Relaxed structures: Cmcm CrB(010) on Pm-3m FeCo(110)

4 cells of CrB(010) on 3 of FeCo(110), with [101] along [1-10]; the film is strained by +3.4% and −2.5% in the plane and +0.0% along its normal. The learned potential PET-MAD placed the film on the substrate, for up to three pairs of terminations. DFT then relaxed up to 6 Å on each side of the interface, with the rest of the substrate held and the rest of the film rigid, and the same atoms of each slab alone.

The interface (24 B, 18 Co, 24 Cr and 18 Fe atoms), relaxed in r2SCAN+rVV10:
84
Lattice="0 3.9993 0 -8.4838 0 0 0 0 35.84" pbc="T T F"
Co -7.07 0 6.955
Co -4.242 0 6.955
Co -1.414 0 6.955
Fe -5.656 2 6.955
Fe -2.828 2 6.955
Fe 0 2 6.955
Fe -5.656 0 8.954
Fe -2.828 0 8.954
Fe 0 0 8.954
Co -7.07 2 8.954
Co -4.242 2 8.954
Co -1.414 2 8.954
Co -7.07 0 10.954
Co -4.242 0 10.954
Co -1.414 0 10.954
Fe -5.656 2 10.954
Fe -2.828 2 10.954
Fe 0 2 10.954
Co -4.241 2 12.949
Co -1.415 2 12.949
Fe -8.483 0.002 12.951
Fe -5.656 0.002 12.952
Co -7.069 2.001 12.954
Fe -2.829 3.999 12.954
Co -7.07 0.001 14.93
Co -4.251 0.003 14.949
Co -1.404 0.003 14.945
Fe -2.829 2.002 14.941
Fe -5.643 2.004 14.967
Fe -0.012 2.003 14.963
Fe -2.824 0.031 16.906
Co -7.073 1.978 16.877
Co -4.179 2.015 16.974
Co -1.475 2.017 16.967
Fe -8.429 3.998 16.964
Fe -5.712 3.997 16.971
B -4.942 1.012 18.636
B -0.734 1.007 18.63
B -2.841 2.934 18.62
B -7.078 3.074 18.586
Cr -7.082 1.028 19.2
Cr -2.837 0.979 19.202
Cr -4.963 3.016 19.196
Cr -0.716 3.015 19.193
Cr -4.963 1.009 20.818
Cr -0.715 1.006 20.818
Cr -7.085 3.013 20.809
Cr -2.836 3.007 20.814
B -7.081 1.012 21.466
B -2.842 1.006 21.46
B -4.957 3.011 21.461
B -0.719 3.009 21.462
B -6.02 0.011 22.466
B -1.778 0.009 22.465
B -8.143 2.01 22.466
B -3.899 2.009 22.463
Cr -8.142 0.01 23.087
Cr -3.901 0.01 23.085
Cr -6.02 2.011 23.088
Cr -1.777 2.008 23.09
Cr -6.02 0.011 24.715
Cr -1.778 0.011 24.715
Cr -8.141 2.011 24.715
Cr -3.899 2.011 24.715
B -8.142 0.011 25.338
B -3.9 0.011 25.338
B -6.021 2.011 25.338
B -1.779 2.011 25.338
B -4.96 1.011 26.387
B -0.719 1.011 26.387
B -7.081 3.011 26.387
B -2.839 3.011 26.387
Cr -7.081 1.011 26.945
Cr -2.84 1.011 26.945
Cr -4.96 3.011 26.945
Cr -0.719 3.011 26.945
Cr -4.958 1.014 28.669
Cr -0.716 1.014 28.669
Cr -7.079 3.013 28.669
Cr -2.837 3.013 28.669
B -7.08 1.013 29.021
B -2.838 1.013 29.021
B -4.959 3.012 29.021
B -0.717 3.012 29.021

The strained slab of Cmcm CrB(010) alone (24 B and 24 Cr atoms), relaxed in r2SCAN+rVV10:
48
Lattice="0 3.9993 0 -8.4838 0 0 0 0 24" pbc="T T F"
B -4.957 1.048 6.823
B -0.715 1.048 6.823
B -7.077 3.047 6.823
B -2.836 3.047 6.823
Cr -7.077 1.048 7.263
Cr -2.835 1.048 7.263
Cr -4.956 3.047 7.263
Cr -0.714 3.047 7.263
Cr -4.957 1.047 8.94
Cr -0.715 1.047 8.94
Cr -7.078 3.047 8.94
Cr -2.836 3.047 8.94
B -7.077 1.047 9.538
B -2.836 1.047 9.538
B -4.957 3.047 9.538
B -0.715 3.047 9.538
B -6.017 0.048 10.557
B -1.775 0.048 10.557
B -8.138 2.047 10.557
B -3.896 2.047 10.557
Cr -8.138 0.048 11.178
Cr -3.896 0.048 11.178
Cr -6.017 2.047 11.178
Cr -1.775 2.047 11.178
Cr -6.017 0.048 12.805
Cr -1.775 0.048 12.805
Cr -8.138 2.047 12.805
Cr -3.896 2.047 12.805
B -8.139 0.047 13.428
B -3.897 0.047 13.428
B -6.018 2.047 13.428
B -1.776 2.047 13.428
B -4.957 1.047 14.478
B -0.716 1.047 14.478
B -7.078 3.047 14.478
B -2.837 3.047 14.478
Cr -7.078 1.047 15.036
Cr -2.837 1.047 15.036
Cr -4.957 3.047 15.036
Cr -0.716 3.047 15.036
Cr -4.955 1.05 16.759
Cr -0.713 1.05 16.759
Cr -7.076 3.049 16.759
Cr -2.834 3.049 16.759
B -7.077 1.049 17.111
B -2.835 1.049 17.111
B -4.956 3.048 17.111
B -0.714 3.048 17.111

The strained slab of Cmcm CrB(010) alone (24 B and 24 Cr atoms), relaxed in r2SCAN+rVV10:
48
Lattice="0 3.9993 0 -8.4838 0 0 0 0 23.04" pbc="T T F"
Cr -7.088 1.333 6.616
Cr -2.846 1.333 6.616
Cr -4.967 3.332 6.616
Cr -0.725 3.332 6.616
B -4.967 1.333 7.078
B -0.725 1.333 7.078
B -7.088 3.332 7.078
B -2.846 3.332 7.078
B -8.148 0.333 8.113
B -3.906 0.333 8.113
B -6.027 2.333 8.113
B -1.786 2.333 8.113
Cr -6.027 0.333 8.783
Cr -1.785 0.333 8.783
Cr -8.148 2.333 8.783
Cr -3.906 2.333 8.783
Cr -8.148 0.333 10.382
Cr -3.906 0.333 10.382
Cr -6.027 2.333 10.382
Cr -1.786 2.333 10.382
B -6.027 0.333 11.016
B -1.785 0.333 11.016
B -8.148 2.332 11.016
B -3.906 2.332 11.016
B -7.088 1.333 12.026
B -2.846 1.333 12.026
B -4.967 3.333 12.026
B -0.725 3.333 12.026
Cr -4.967 1.334 12.654
Cr -0.725 1.334 12.654
Cr -7.088 3.333 12.654
Cr -2.846 3.333 12.654
Cr -7.086 1.333 14.252
Cr -2.844 1.333 14.252
Cr -4.965 3.333 14.252
Cr -0.723 3.333 14.252
B -4.967 1.332 14.902
B -0.725 1.332 14.902
B -7.088 3.332 14.902
B -2.846 3.332 14.902
B -8.15 0.332 15.972
B -3.908 0.332 15.972
B -6.029 2.332 15.972
B -1.787 2.332 15.972
Cr -6.029 0.334 16.415
Cr -1.787 0.334 16.415
Cr -8.15 2.333 16.415
Cr -3.908 2.333 16.415
